Relaxed point defects in MgCd3S4 (P-4m2)

Each is one defect in a periodic cell, named by the atoms that it adds and removes. Nearby atoms may have rearranged, and its site needn't be the most stable one. Unless it was free, the lattice is the bulk crystal's, which may come from another functional.

One S vacancy (Cd24Mg8S31), relaxed in r2SCAN:
63
Lattice="-8.2445 -8.2445 0 8.2445 -8.2445 0 0 24.7336 11.6182" pbc="T T T"
Mg 0 -4.106 0.012
S -4.196 -2.052 1.324
S 4.196 -2.052 1.324
S 0 2.086 1.333
S 0 -10.294 1.35
S -4.12 -6.163 1.358
S 0 -6.173 1.369
S 4.12 -6.163 1.358
S 0 -2.037 1.358
Cd -2.118 -2.07 2.788
Cd 2.118 -2.07 2.788
Cd -2.052 2.129 2.842
Cd 2.051 2.129 2.842
Cd -2.059 -6.187 2.864
Cd 2.059 -6.187 2.864
Cd -6.226 -2.126 2.922
Cd 6.226 -2.126 2.922
S -2.081 -4.105 4.343
S 2.081 -4.105 4.343
S -2.105 0.013 4.298
S 2.104 0.013 4.298
S -6.174 -0.009 4.356
S 6.174 -0.009 4.356
S -1.926 4.071 4.469
S 1.926 4.071 4.469
Cd 0 -0.329 5.557
Cd -4.082 4.107 5.819
Cd 4.081 4.107 5.819
Cd 0 8.17 5.843
Cd 0 12.308 5.826
Cd -4.114 8.278 5.876
Cd 4.113 8.278 5.876
Cd 0 3.691 6.265
S 0 6.091 7.306
S -4.111 6.185 7.306
S 4.111 6.185 7.306
S 0 10.264 7.331
S 0 14.413 7.313
S -4.307 10.325 7.356
S 4.307 10.325 7.356
Cd -6.683 10.415 8.522
Cd 6.682 10.415 8.522
Cd -2.045 6.189 8.811
Cd 2.045 6.189 8.811
Cd -2.153 10.317 8.759
Cd 2.152 10.317 8.759
Cd -2.089 14.49 8.807
Cd 2.089 14.49 8.807
S -6.218 12.335 10.246
S 6.218 12.335 10.246
S -1.995 16.627 10.169
S 1.995 16.627 10.169
S -2.09 8.266 10.286
S 2.089 8.266 10.286
S -2.067 12.39 10.252
S 2.067 12.39 10.252
Mg 0 8.267 11.606
Mg -4.143 12.362 11.582
Mg 0 12.388 11.597
Mg 4.143 12.362 11.582
Mg -4.049 16.534 11.578
Mg 0 16.511 11.607
Mg 4.049 16.534 11.578
